Relaxed crystal structures

RbScSe2 (R-3m), relaxed in r2SCAN:
{"group": "R-3m", "cell": {"a": 4.02, "c": 23.65}, "sites": [["Rb", "3a", 0, 0, 0], ["Sc", "3b", 0, 0, 0.5], ["Se", "6c", 0, 0, 0.2289]]}
